Relaxed surfaces of Si (P63/mmc)

Miller indices refer to the conventional cell with roughly a = 3.8 Å, c = 6.3 Å. A slab's termination, or an adsorbate's site, needn't be the most stable one. Unless it was free, the lattice is the bulk crystal's, which may come from another functional.

A (21-34) slab (Si44), relaxed in r2SCAN:
44
Lattice="9.1804 0 0 4.3802 8.9322 0 0 0 24.3732" pbc="T T F"
Si 5.218 6.43 7.049
Si 3.258 1.239 7.418
Si 12.195 7.251 7.879
Si 5.303 2.031 7.988
Si 10.544 5.438 7.994
Si 1.777 3.019 8.206
Si 6.898 7.916 8.187
Si 7.117 0.608 8.592
Si 5.306 4.374 8.562
Si 8.552 6.33 9.145
Si 9.239 1.695 9.333
Si 3.244 4.198 9.737
Si 1.601 0.024 10.091
Si 7.089 4.722 10.14
Si 12.066 6.504 10.101
Si 5.672 0.496 10.646
Si 9.956 7.111 10.896
Si 8.373 2.966 11.111
Si 4.7 7.412 11.331
Si 3.41 0.946 11.36
Si 3.072 3.225 11.842
Si 6.073 5.659 12.06
Si 7.068 1.403 12.314
Si 10.069 3.837 12.532
Si 9.731 6.116 13.013
Si 12.821 8.583 13.042
Si 4.767 4.096 13.262
Si 7.565 8.883 13.477
Si 7.468 6.566 13.727
Si 6.052 2.34 14.233
Si 1.075 0.558 14.273
Si 11.54 7.038 14.282
Si 9.897 2.864 14.636
Si 3.902 5.367 15.04
Si 4.588 0.732 15.228
Si 7.835 2.688 15.811
Si 6.024 6.454 15.781
Si 2.184 4.043 16.167
Si 10.622 8.078 16.186
Si 2.596 1.624 16.379
Si 7.838 5.031 16.385
Si 5.326 8.743 16.494
Si 9.882 5.823 16.956
Si 7.922 0.632 17.324

A (21-34) slab (Si68), relaxed in r2SCAN:
68
Lattice="9.1804 0 0 4.3802 8.9322 0 0 0 30.2758" pbc="T T F"
Si 5.408 6.221 7.131
Si 3.452 1.052 7.232
Si 12.393 7.086 7.771
Si 10.672 5.253 7.98
Si 1.959 2.874 8.135
Si 7.017 7.819 8.223
Si 7.502 0.479 8.258
Si 5.449 1.677 8.403
Si 5.422 4.167 8.69
Si 8.65 6.205 9.101
Si 9.39 1.617 9.278
Si 3.285 4.174 9.746
Si 12.208 6.541 10.044
Si 6.062 8.887 10.123
Si 7.176 4.672 10.21
Si 5.495 0.6 10.66
Si 10.064 7.184 10.708
Si 8.447 2.876 11.065
Si 4.745 7.423 11.378
Si 3.305 0.914 11.563
Si 3.039 3.226 11.855
Si 6.116 5.672 12.096
Si 7.082 1.37 12.24
Si 10.06 3.794 12.559
Si 9.812 6.136 12.796
Si 12.812 8.559 13.094
Si 4.721 4.149 13.252
Si 7.67 6.57 13.631
Si 7.449 8.907 13.718
Si 6.046 2.403 14.094
Si 11.48 6.998 14.237
Si 0.918 0.518 14.518
Si 9.832 2.848 14.708
Si 3.669 5.267 15.051
Si 4.671 0.859 15.225
Si 7.689 3.279 15.568
Si 7.423 5.609 15.758
Si 10.421 8.061 16.038
Si 2.295 3.724 16.182
Si 5.272 6.152 16.558
Si 5.051 8.489 16.645
Si 3.619 1.977 17.023
Si 9.089 6.5 17.182
Si 12.089 8.923 17.48
Si 7.461 2.333 17.716
Si 10.438 4.757 18.035
Si 2.224 0.455 18.18
Si 5.301 2.901 18.421
Si 5.035 5.213 18.713
Si 7.976 7.636 18.898
Si 9.073 3.251 19.21
Si 2.845 5.527 19.616
Si 11.837 7.875 19.568
Si 1.165 1.455 20.066
Si 6.659 6.172 20.152
Si 9.694 8.518 20.232
Si 5.055 1.952 20.529
Si 8.131 4.51 20.998
Si 13.251 8.854 21.175
Si 2.919 1.96 21.586
Si 2.892 4.45 21.873
Si 10.019 5.648 22.018
Si 6.381 3.252 22.141
Si 5.704 7.24 22.053
Si 6.849 0.874 22.295
Si 9.508 7.972 22.505
Si 4.888 5.075 23.044
Si 7.312 8.837 23.145

A (30-32) slab (Si80), relaxed in r2SCAN:
80
Lattice="7.6654 0 0 0 20.1489 0 0 0 23.9028" pbc="T T F"
Si 1.99 20.023 6.695
Si 4.554 16.803 6.923
Si 5.772 0.149 7.389
Si 6.76 16.897 7.45
Si 5.752 2.382 7.479
Si 0.037 19.028 7.525
Si 7.645 12.916 7.575
Si 3.889 18.958 7.585
Si 1.929 1.779 7.904
Si 3.843 13.118 8.401
Si 1.904 5.943 8.498
Si 2.681 9.793 8.485
Si 4.962 9.769 8.463
Si 1.868 11.992 8.681
Si 5.803 11.957 8.743
Si 7.629 15.086 8.657
Si 3.891 15.392 8.714
Si 7.648 2.634 8.836
Si 3.871 2.616 8.859
Si 5.753 5.832 9.162
Si 0.145 4.856 9.623
Si 3.688 4.857 9.588
Si 1.878 7.979 9.682
Si 5.803 8.053 9.799
Si 1.877 15.729 9.909
Si 7.642 19.056 9.925
Si 3.841 19.016 9.963
Si 5.796 15.637 10.073
Si 0.044 1.138 10.673
Si 3.83 1.108 10.702
Si 3.801 8.944 10.67
Si 1.883 17.943 10.735
Si 5.764 17.912 10.748
Si 0.056 8.653 11.022
Si 5.766 12.007 11.132
Si 1.945 12.057 11.065
Si 0.043 10.879 11.842
Si 1.928 14.293 11.799
Si 5.782 1.54 11.924
Si 3.829 4.818 11.947
Si 3.829 10.939 11.902
Si 5.782 14.217 11.924
Si 1.928 1.465 12.049
Si 0.043 4.878 12.006
Si 5.766 3.75 12.717
Si 1.945 3.7 12.784
Si 0.056 7.104 12.827
Si 3.83 14.649 13.147
Si 1.883 17.963 13.113
Si 5.764 17.994 13.1
Si 3.801 6.813 13.179
Si 0.044 14.619 13.175
Si 5.796 0.12 13.775
Si 1.877 0.028 13.939
Si 7.642 16.85 13.923
Si 3.841 16.89 13.885
Si 5.803 7.704 14.049
Si 1.878 7.778 14.167
Si 0.145 10.902 14.226
Si 3.688 10.901 14.26
Si 5.753 9.925 14.686
Si 3.871 13.141 14.989
Si 7.648 13.123 15.013
Si 3.891 0.365 15.134
Si 5.803 3.8 15.106
Si 7.629 0.672 15.192
Si 1.868 3.765 15.167
Si 3.843 2.639 15.447
Si 2.681 5.964 15.363
Si 4.962 5.988 15.385
Si 1.904 9.814 15.35
Si 1.929 13.978 15.944
Si 7.645 2.841 16.273
Si 0.037 16.878 16.323
Si 3.889 16.948 16.263
Si 5.752 13.375 16.369
Si 6.76 19.009 16.399
Si 5.772 15.608 16.459
Si 4.554 19.104 16.926
Si 1.99 15.883 17.154

A (30-32) slab (Si120), relaxed in r2SCAN:
120
Lattice="7.6654 0 0 0 20.1489 0 0 0 29.1259" pbc="T T F"
Si 1.977 20.089 6.823
Si 4.544 16.859 6.939
Si 5.758 0.211 7.449
Si 5.736 2.447 7.505
Si 6.746 16.958 7.484
Si 7.619 12.988 7.583
Si 3.891 19.005 7.648
Si 0.015 19.085 7.601
Si 1.911 1.844 8.021
Si 5.044 9.743 8.045
Si 3.87 13.146 8.453
Si 1.9 6.007 8.621
Si 2.835 9.918 8.575
Si 5.79 11.904 8.639
Si 1.866 12.025 8.608
Si 7.614 15.141 8.669
Si 3.897 15.424 8.719
Si 3.886 2.652 8.934
Si 7.595 2.668 8.922
Si 5.725 5.942 9.384
Si 0.105 4.898 9.683
Si 3.691 4.888 9.657
Si 1.944 8.107 9.731
Si 5.701 8.235 9.778
Si 1.876 15.757 9.9
Si 3.839 19.061 10.024
Si 7.623 19.096 10.009
Si 5.786 15.656 10.106
Si 3.831 1.153 10.78
Si 7.648 1.181 10.773
Si 5.747 17.928 10.806
Si 1.884 17.964 10.755
Si 0.023 8.655 10.986
Si 1.944 12.011 11.018
Si 5.72 11.987 11.048
Si 3.802 8.563 11.128
Si 1.924 14.267 11.744
Si 3.821 10.835 11.816
Si 0.014 10.88 11.782
Si 5.767 14.18 11.918
Si 5.741 1.542 12.099
Si 1.909 1.556 12.07
Si 3.845 4.919 12.062
Si 7.655 4.922 12.069
Si 1.917 3.796 12.836
Si 5.746 3.784 12.849
Si 7.659 7.163 12.839
Si 3.816 7.106 12.936
Si 0.052 14.613 13.137
Si 3.801 14.625 13.116
Si 1.905 17.979 13.124
Si 5.749 17.966 13.159
Si 1.914 0.07 13.897
Si 5.744 0.058 13.924
Si 0.006 16.847 13.929
Si 3.82 16.851 13.916
Si 1.898 7.532 14.188
Si 5.749 7.537 14.177
Si 0.009 10.895 14.158
Si 3.825 10.895 14.176
Si 5.751 9.78 14.945
Si 3.78 13.14 14.934
Si 1.916 9.766 14.974
Si 0.035 13.128 14.952
Si 0.004 0.459 15.208
Si 3.822 0.45 15.222
Si 1.921 3.827 15.198
Si 5.743 3.812 15.208
Si 0.005 2.7 15.969
Si 3.823 2.692 15.999
Si 5.752 6.045 15.997
Si 1.937 6.053 16.002
Si 5.731 13.574 16.148
Si 1.913 13.492 16.324
Si 0.005 16.882 16.285
Si 3.817 16.874 16.281
Si 5.753 15.756 17.041
Si 0 19.124 17.031
Si 1.902 15.737 17.077
Si 3.823 19.114 17.051
Si 0.014 6.476 17.248
Si 3.849 6.414 17.346
Si 1.917 9.784 17.35
Si 5.747 9.837 17.305
Si 5.718 12.118 17.969
Si 3.861 8.664 18.089
Si 7.63 8.675 18.099
Si 1.942 12.001 18.163
Si 0.006 2.736 18.322
Si 5.749 19.518 18.339
Si 3.801 2.708 18.366
Si 1.905 19.486 18.359
Si 0.035 4.999 19.047
Si 1.881 1.571 19.122
Si 5.757 1.609 19.097
Si 3.799 4.922 19.205
Si 7.608 12.434 19.341
Si 3.874 12.558 19.391
Si 5.618 15.783 19.448
Si 2.036 15.767 19.465
Si 7.651 14.728 19.736
Si 1.852 17.999 20.212
Si 5.806 18.017 20.184
Si 5.806 5.245 20.417
Si 1.878 5.53 20.458
Si 3.796 8.643 20.498
Si 0.053 8.767 20.506
Si 3.841 14.657 20.504
Si 4.761 10.75 20.552
Si 5.799 7.523 20.681
Si 6.966 10.932 21.08
Si 3.834 18.826 21.106
Si 1.941 1.581 21.529
Si 5.815 1.667 21.474
Si 1.891 7.682 21.543
Si 1.007 3.71 21.638
Si 7.653 18.223 21.619
Si 0.015 0.31 21.675
Si 6.468 3.809 22.194
Si 3.907 0.58 22.306

A (21-32) slab (Si36), relaxed in r2SCAN:
36
Lattice="7.4096 0 0 -3.4446 9.333 0 0 0 24.1242" pbc="T T F"
Si 0.767 6.701 7.179
Si 2.287 1.326 7.635
Si 0.203 2.102 8.039
Si -0.877 8.25 8.088
Si 0.017 4.491 8.303
Si 4.647 6.913 8.423
Si 2.456 7.562 8.719
Si 3.431 3.009 8.991
Si 5.203 4.737 9.065
Si 6.305 0.523 9.354
Si 1.597 4.127 10.007
Si -0.79 9.003 10.342
Si 4.335 1.364 10.388
Si 1.968 6.353 10.724
Si 0.555 0.496 11.079
Si -1.859 5.442 11.366
Si -0.151 7.072 11.51
Si 0.859 2.731 11.755
Si 3.626 6.381 12.369
Si 4.637 2.04 12.615
Si -1.066 3.67 12.759
Si 3.931 8.616 13.046
Si 2.517 2.758 13.401
Si 0.151 7.748 13.736
Si 5.275 0.109 13.782
Si 2.888 4.985 14.118
Si -1.82 8.589 14.771
Si -0.717 4.375 15.059
Si 1.054 6.103 15.133
Si 2.03 1.55 15.405
Si -0.162 2.199 15.702
Si 4.468 4.621 15.822
Si 5.363 0.862 16.037
Si 4.283 7.01 16.085
Si 2.199 7.786 16.489
Si 3.718 2.411 16.946

A (30-31) slab (Si80), relaxed in r2SCAN:
80
Lattice="7.6654 0 0 1.9163 19.3114 0 0 0 24.4819" pbc="T T F"
Si 5.827 0.091 6.745
Si 1.899 2.681 7.074
Si 1.919 0.469 7.371
Si 2.636 16.233 7.484
Si 5.756 2.162 7.633
Si 5.778 18.579 7.713
Si 1.967 18.471 7.8
Si 1.919 6.435 7.86
Si 4.841 16.471 7.965
Si 5.753 8.804 8.25
Si 3.79 3.128 8.392
Si 7.706 3.127 8.432
Si 5.75 6.584 8.469
Si 5.748 12.647 8.696
Si 1.924 8.481 8.766
Si 3.783 5.444 8.861
Si 7.716 5.449 8.87
Si 5.727 14.904 9.438
Si 3.897 9.389 9.544
Si 7.615 9.4 9.531
Si 1.932 12.736 9.461
Si 1.979 15.063 9.466
Si 3.951 11.721 9.899
Si 7.566 11.735 9.893
Si 1.921 18.935 10.131
Si 5.723 18.958 10.089
Si 3.87 1.979 10.473
Si 7.661 1.956 10.505
Si 7.649 15.652 10.589
Si 3.876 15.59 10.755
Si 7.639 17.971 11.043
Si 3.837 17.945 11.061
Si 3.832 5.867 11.215
Si 7.661 5.877 11.211
Si 3.834 8.201 11.605
Si 7.661 8.209 11.59
Si 1.941 2.587 11.651
Si 5.761 2.545 11.772
Si 1.905 4.888 12.171
Si 5.757 4.88 12.166
Si 3.833 12.119 12.266
Si 7.685 12.131 12.252
Si 7.681 14.466 12.651
Si 1.913 8.799 12.819
Si 5.752 8.799 12.836
Si 3.862 14.423 12.775
Si 1.919 11.128 13.21
Si 5.762 11.138 13.212
Si 3.838 18.379 13.367
Si 7.642 18.353 13.383
Si 1.96 1.421 13.673
Si 5.735 1.361 13.837
Si 1.915 15.055 13.919
Si 5.791 15.032 13.951
Si 1.923 17.387 14.296
Si 5.726 17.364 14.335
Si 2.06 5.295 14.542
Si 5.657 5.277 14.52
Si 1.867 7.621 14.884
Si 5.828 7.601 14.892
Si 7.729 1.957 14.963
Si 3.813 2.111 14.984
Si 7.697 4.284 14.959
Si 1.971 11.557 15.554
Si 5.708 11.568 15.564
Si 3.854 4.364 15.746
Si 3.851 8.518 15.663
Si 7.671 10.421 15.953
Si 1.959 13.88 15.991
Si 5.712 13.884 16.032
Si 7.679 8.199 16.186
Si 2.927 0.54 16.455
Si 3.843 10.572 16.556
Si 1.969 17.851 16.627
Si 5.781 17.744 16.71
Si 7.677 14.846 16.795
Si 0.722 0.777 16.939
Si 3.839 16.542 17.054
Si 3.819 14.33 17.346
Si 7.745 16.918 17.679

A (20-25) slab (Si88), relaxed in r2SCAN with the first 32 atoms held:
88
Lattice="7.6654 0 0 1.9163 20.8872 0 0 0 24.8412" pbc="T T F"
Si 1.916 19.053 10.759
Si 5.749 19.053 10.759
Si 1.916 13.612 10.927
Si 5.749 13.612 10.927
Si 3.833 14.976 10.891
Si 7.665 14.976 10.891
Si 3.833 9.535 11.059
Si 7.665 9.535 11.059
Si 3.833 7.291 11.767
Si 7.665 7.291 11.767
Si 3.833 1.849 11.935
Si 7.665 1.849 11.935
Si 1.916 3.214 11.899
Si 5.749 3.214 11.899
Si 3.833 18.66 12.066
Si 7.665 18.66 12.066
Si 3.833 16.416 12.775
Si 7.665 16.416 12.775
Si 3.833 10.974 12.943
Si 7.665 10.974 12.943
Si 1.916 12.339 12.906
Si 5.749 12.339 12.906
Si 1.916 6.898 13.074
Si 5.749 6.898 13.074
Si 1.916 4.654 13.782
Si 5.749 4.654 13.782
Si 3.833 0.577 13.914
Si 7.665 0.577 13.914
Si 3.833 20.099 13.95
Si 7.665 20.099 13.95
Si 1.916 16.022 14.082
Si 5.749 16.022 14.082
Si 4.429 14.859 7.115
Si 4.19 19.73 7.118
Si 7.594 12.433 7.464
Si 5.786 8.636 7.703
Si 6.686 14.541 7.696
Si 1.974 8.6 7.81
Si 1.914 19.667 7.837
Si 6.575 2.894 7.956
Si 3.865 12.927 8.149
Si 1.123 2.697 8.542
Si 3.91 7.527 8.496
Si 7.693 7.545 8.465
Si 6.136 0.626 8.635
Si 2.183 0.613 8.69
Si 5.352 17.931 8.754
Si 3.702 16.274 8.904
Si 7.304 16.453 8.87
Si 1.7 17.573 8.858
Si 5.839 12.121 9.041
Si 1.78 12.273 8.976
Si 5.758 9.892 9.741
Si 1.912 10.023 9.719
Si 5.884 4.287 9.823
Si 3.945 5.658 9.832
Si 1.94 4.433 9.889
Si 7.69 5.767 9.927
Si 4.097 0.404 10.024
Si 0.232 0.389 10.131
Si 5.517 13.799 14.71
Si 1.652 13.784 14.817
Si 5.725 8.421 14.914
Si 1.804 8.53 15.009
Si 3.809 9.756 14.953
Si 7.53 9.901 15.018
Si 3.837 4.165 15.122
Si 7.657 4.296 15.1
Si 7.575 2.068 15.8
Si 3.969 1.915 15.865
Si 3.963 18.802 15.937
Si 5.966 17.503 15.983
Si 8.027 18.622 15.971
Si 2.313 17.145 16.087
Si 3.566 13.576 16.152
Si 7.279 13.563 16.206
Si 1.839 6.662 16.345
Si 4.626 11.492 16.3
Si 5.721 6.644 16.377
Si 1.884 1.262 16.693
Si 6.84 11.295 16.886
Si 3.775 5.588 17.031
Si 5.752 15.409 17.004
Si 7.628 5.552 17.139
Si 8.644 20.534 17.145
Si 5.82 1.756 17.377
Si 3.476 15.346 17.723
Si 3.237 20.217 17.726

A (10-13) slab (Si28), relaxed in r2SCAN with the first 12 atoms held:
28
Lattice="3.8327 0 0 1.9163 11.8053 0 0 0 25.9835" pbc="T T F"
Si 1.916 7.531 10.426
Si 3.833 8.894 10.506
Si 3.833 1.162 10.723
Si 1.916 0.658 11.992
Si 3.833 4.731 12.209
Si 1.916 6.094 12.289
Si 3.833 10.167 12.506
Si 1.916 9.664 13.775
Si 1.916 1.932 13.992
Si 3.833 3.294 14.072
Si 1.916 7.368 14.289
Si 3.833 6.864 15.558
Si 1.916 2.664 7.014
Si 3.833 7.694 7.455
Si 3.833 1.542 7.595
Si 1.916 6.567 8.295
Si 3.833 9.968 8.475
Si 1.916 11.331 8.675
Si 1.916 4.201 8.816
Si 3.833 3.567 10.109
Si 1.916 10.987 15.706
Si 1.916 0.563 15.854
Si 3.832 4.351 16.227
Si 1.916 3.181 17.04
Si 3.833 8.709 17.136
Si 1.917 9.862 17.79
Si 1.917 1.152 18.203
Si 3.833 0.11 19.155

A (10-14) slab (Si32), relaxed in r2SCAN with the first 12 atoms held:
32
Lattice="3.8327 0 0 0 14.7134 0 0 0 24.9321" pbc="T T F"
Si 1.916 1.907 10.443
Si 0 8.265 10.919
Si 0 5.924 11.152
Si 1.916 12.282 11.628
Si 0 13.625 11.873
Si 1.916 5.27 12.35
Si 1.916 2.929 12.582
Si 0 9.287 13.059
Si 1.916 10.63 13.304
Si 0 2.275 13.781
Si 0 14.647 14.013
Si 1.916 6.292 14.49
Si 1.916 1.422 6.933
Si 1.916 7.881 7.623
Si 0 0.28 7.747
Si 0 6.695 8.077
Si 1.916 3.251 8.572
Si 0 12.862 8.699
Si 0 4.583 8.961
Si 1.916 11.586 9.374
Si 1.916 9.073 9.664
Si 0 0.532 10.198
Si 0 7.667 14.734
Si 1.916 13.84 15.268
Si 1.916 11.327 15.558
Si 0 3.616 15.971
Si 0 10.051 16.233
Si 1.916 4.948 16.36
Si 0 1.504 16.855
Si 0 7.919 17.186
Si 1.916 0.318 17.309
Si 1.916 6.777 17.999

A (10-16) slab (Si44), relaxed in r2SCAN with the first 16 atoms held:
44
Lattice="3.8327 0 0 0 20.9004 0 0 0 24.7072" pbc="T T F"
Si 0 18.729 10.553
Si 0 4.873 10.798
Si 0 7.224 10.888
Si 0 14.269 11.133
Si 1.916 15.566 11.56
Si 1.916 1.71 11.805
Si 1.916 4.062 11.895
Si 1.916 11.106 12.14
Si 0 12.403 12.567
Si 0 19.448 12.812
Si 0 0.899 12.902
Si 0 7.944 13.148
Si 1.916 9.241 13.574
Si 1.916 16.285 13.819
Si 1.916 18.636 13.909
Si 1.916 4.781 14.155
Si 0 18.931 7.05
Si 1.916 7.28 7.562
Si 1.916 17.68 7.611
Si 0 6.05 7.944
Si 1.916 2.643 8.097
Si 1.916 15.456 8.256
Si 0 3.852 8.557
Si 0 14.162 8.749
Si 0 20.406 8.975
Si 0 11.763 9.052
Si 1.916 0.794 9.486
Si 1.916 8.157 9.758
Si 1.916 10.622 9.829
Si 1.916 17.404 10.101
Si 0 6.106 14.606
Si 0 12.888 14.878
Si 0 15.353 14.949
Si 0 1.815 15.221
Si 1.916 3.104 15.733
Si 1.916 11.746 15.655
Si 1.916 9.348 15.958
Si 1.916 19.658 16.15
Si 0 8.054 16.451
Si 0 20.867 16.61
Si 1.916 17.46 16.763
Si 0 5.83 17.096
Si 0 16.23 17.145
Si 1.916 4.578 17.657

A (10-16) slab (Si44), relaxed in r2SCAN with the first 16 atoms held:
44
Lattice="3.8327 0 0 0 20.9004 0 0 0 24.7072" pbc="T T F"
Si 0 18.729 10.553
Si 0 4.873 10.798
Si 0 7.224 10.888
Si 0 14.269 11.133
Si 1.916 15.566 11.56
Si 1.916 1.71 11.805
Si 1.916 4.062 11.895
Si 1.916 11.106 12.14
Si 0 12.403 12.567
Si 0 19.448 12.812
Si 0 0.899 12.902
Si 0 7.944 13.148
Si 1.916 9.241 13.574
Si 1.916 16.285 13.819
Si 1.916 18.636 13.909
Si 1.916 4.781 14.155
Si 0 18.909 7.057
Si 1.916 7.295 7.556
Si 1.916 17.654 7.617
Si 0 6.065 7.936
Si 1.916 2.653 8.108
Si 1.916 15.429 8.266
Si 0 3.865 8.556
Si 0 14.124 8.755
Si 0 11.704 8.967
Si 0 20.402 8.97
Si 1.916 0.792 9.481
Si 1.916 8.159 9.761
Si 1.916 10.62 9.823
Si 1.916 17.402 10.104
Si 0 6.108 14.603
Si 0 12.89 14.884
Si 0 15.351 14.947
Si 0 1.818 15.227
Si 1.916 3.107 15.738
Si 1.916 11.806 15.74
Si 1.916 9.385 15.952
Si 1.916 19.645 16.151
Si 0 8.081 16.441
Si 0 20.857 16.599
Si 1.916 17.445 16.771
Si 0 5.856 17.091
Si 0 16.215 17.151
Si 1.916 4.601 17.65

A (11-22) slab (Si28), relaxed in r2SCAN:
28
Lattice="6.6384 0 0 0 7.4096 0 0 0 24.7868" pbc="T T F"
Si 0.47 3.561 7.771
Si 2.849 7.266 7.771
Si 2.438 2.192 7.995
Si 0.881 5.897 7.995
Si 4.716 3.112 8.436
Si 5.241 6.817 8.436
Si 5.538 1.359 9.738
Si 4.419 5.064 9.738
Si 1.137 2.12 10.079
Si 2.182 5.825 10.079
Si 2.212 0.406 11.366
Si 1.107 4.11 11.366
Si 4.425 1.075 11.785
Si 5.533 4.779 11.785
Si 4.425 3.101 13.001
Si 5.533 6.806 13.001
Si 1.107 0.065 13.421
Si 2.212 3.77 13.421
Si 1.137 2.056 14.707
Si 2.182 5.76 14.707
Si 5.538 2.816 15.048
Si 4.419 6.521 15.048
Si 4.716 1.064 16.351
Si 5.241 4.768 16.351
Si 2.438 1.984 16.792
Si 0.881 5.689 16.792
Si 0.47 0.614 17.016
Si 2.849 4.319 17.016

A (20-25) slab (Si44), relaxed in r2SCAN with the first 16 atoms held:
44
Lattice="3.8327 0 0 1.9163 20.8872 0 0 0 25.1042" pbc="T T F"
Si 3.833 16.416 10.891
Si 1.916 12.339 11.022
Si 3.833 10.974 11.059
Si 1.916 6.898 11.19
Si 1.916 4.654 11.899
Si 3.833 0.577 12.03
Si 3.833 20.099 12.066
Si 1.916 16.022 12.198
Si 1.916 13.779 12.906
Si 3.833 9.702 13.038
Si 1.916 8.337 13.074
Si 3.833 4.26 13.206
Si 3.833 2.017 13.914
Si 3.833 18.827 14.045
Si 1.916 17.462 14.082
Si 3.833 13.385 14.213
Si 1.916 1.747 7.063
Si 1.916 17.589 7.126
Si 3.833 16.504 7.764
Si 1.916 4.089 7.892
Si 3.833 0.755 8.087
Si 1.916 10.745 8.064
Si 3.833 5.318 8.388
Si 1.916 19.308 8.759
Si 1.916 13.169 8.883
Si 3.833 9.706 9.049
Si 3.833 14.556 8.96
Si 3.833 7.299 9.796
Si 3.833 1.89 10.136
Si 1.916 3.216 10.095
Si 3.833 18.764 10.084
Si 3.833 5.729 15.016
Si 1.916 7.102 15.027
Si 3.833 10.975 15.091
Si 1.916 1.625 15.301
Si 3.833 15.447 15.599
Si 1.916 9.941 16.025
Si 3.833 20.106 16.044
Si 1.916 16.62 16.288
Si 1.916 3.592 16.724
Si 1.916 19.088 17.077
Si 3.833 4.829 17.209
Si 1.916 7.956 17.273
Si 3.833 7.026 18.347

A (31-40) slab (Si48), relaxed in r2SCAN:
48
Lattice="6.3413 0 0 0 13.8189 0 0 0 24.1532" pbc="T T F"
Si 3.636 0.507 7.304
Si 5.876 0.507 7.304
Si 0.487 4.961 7.32
Si 2.683 4.961 7.32
Si 3.597 2.846 7.825
Si 5.915 2.846 7.825
Si 0.486 8.905 8.28
Si 2.685 8.905 8.28
Si 3.579 6.759 8.571
Si 5.933 6.759 8.571
Si 0.41 12.851 8.965
Si 2.761 12.851 8.965
Si 3.574 10.67 9.547
Si 5.938 10.67 9.547
Si 0.401 2.588 10.002
Si 2.769 2.588 10.002
Si 3.574 0.474 10.639
Si 5.938 0.474 10.639
Si 0.403 6.389 10.773
Si 2.767 6.389 10.773
Si 3.578 4.286 11.391
Si 5.934 4.286 11.391
Si 0.395 10.124 11.772
Si 2.776 10.124 11.772
Si 3.566 7.947 12.381
Si 5.946 7.947 12.381
Si 0.407 13.785 12.762
Si 2.763 13.785 12.762
Si 3.574 11.682 13.381
Si 5.938 11.682 13.381
Si 0.403 3.778 13.515
Si 2.768 3.778 13.515
Si 3.572 1.664 14.151
Si 5.94 1.664 14.151
Si 0.403 7.401 14.606
Si 2.768 7.401 14.606
Si 3.581 5.22 15.188
Si 5.931 5.22 15.188
Si 0.408 11.312 15.582
Si 2.762 11.312 15.582
Si 3.656 9.166 15.873
Si 5.856 9.166 15.873
Si 0.426 1.406 16.328
Si 2.745 1.406 16.328
Si 0.465 3.745 16.849
Si 2.705 3.745 16.849
Si 3.658 13.11 16.833
Si 5.854 13.11 16.833

A (10-15) slab (Si36), relaxed in r2SCAN with the first 14 atoms held:
36
Lattice="3.8327 0 0 1.9163 17.7662 0 0 0 25.7218" pbc="T T F"
Si 1.916 16.885 10.612
Si 1.916 9.837 10.766
Si 1.916 5.418 11.599
Si 3.833 13.784 11.796
Si 3.833 16.136 11.753
Si 3.833 6.737 11.951
Si 3.833 2.317 12.784
Si 1.916 13.036 12.938
Si 1.916 10.683 12.981
Si 1.916 3.636 13.136
Si 3.833 16.983 13.968
Si 3.833 9.935 14.123
Si 3.833 7.583 14.166
Si 3.833 0.535 14.32
Si 1.916 1.435 7.249
Si 3.833 0.266 7.762
Si 1.916 15.837 8.434
Si 3.833 14.588 8.545
Si 3.833 6.422 8.943
Si 1.916 11.373 9.018
Si 1.916 2.585 9.345
Si 1.916 5.047 9.281
Si 3.833 12.579 9.623
Si 3.833 8.443 10.382
Si 3.833 1.666 10.477
Si 1.916 6.474 14.943
Si 1.916 13.956 15.099
Si 1.916 4.16 15.526
Si 3.833 15.272 15.53
Si 3.833 11.277 16.122
Si 3.833 0.972 16.649
Si 3.833 3.448 16.728
Si 1.916 12.375 16.854
Si 3.833 17.432 17.197
Si 3.833 15.24 17.978
Si 1.916 14.022 18.651

A (10-15) slab (Si36), relaxed in r2SCAN with the first 14 atoms held:
36
Lattice="3.8327 0 0 1.9163 17.7662 0 0 0 25.7218" pbc="T T F"
Si 1.916 16.885 10.612
Si 1.916 9.837 10.766
Si 1.916 5.418 11.599
Si 3.833 13.784 11.796
Si 3.833 16.136 11.753
Si 3.833 6.737 11.951
Si 3.833 2.317 12.784
Si 1.916 13.036 12.938
Si 1.916 10.683 12.981
Si 1.916 3.636 13.136
Si 3.833 16.983 13.968
Si 3.833 9.935 14.123
Si 3.833 7.583 14.166
Si 3.833 0.535 14.32
Si 1.916 1.44 7.253
Si 3.833 0.264 7.754
Si 1.916 15.838 8.424
Si 3.833 14.589 8.452
Si 3.833 6.422 8.946
Si 1.916 11.404 9.049
Si 1.916 2.584 9.345
Si 1.916 5.047 9.286
Si 3.833 12.622 9.625
Si 3.833 8.442 10.384
Si 3.833 1.661 10.479
Si 1.916 6.517 14.995
Si 1.916 13.953 15.097
Si 1.916 4.178 15.512
Si 3.833 15.27 15.532
Si 3.833 11.261 16.134
Si 3.833 0.969 16.649
Si 3.833 3.443 16.702
Si 1.916 12.373 16.855
Si 3.833 17.431 17.2
Si 3.833 15.239 17.98
Si 1.916 14.02 18.652
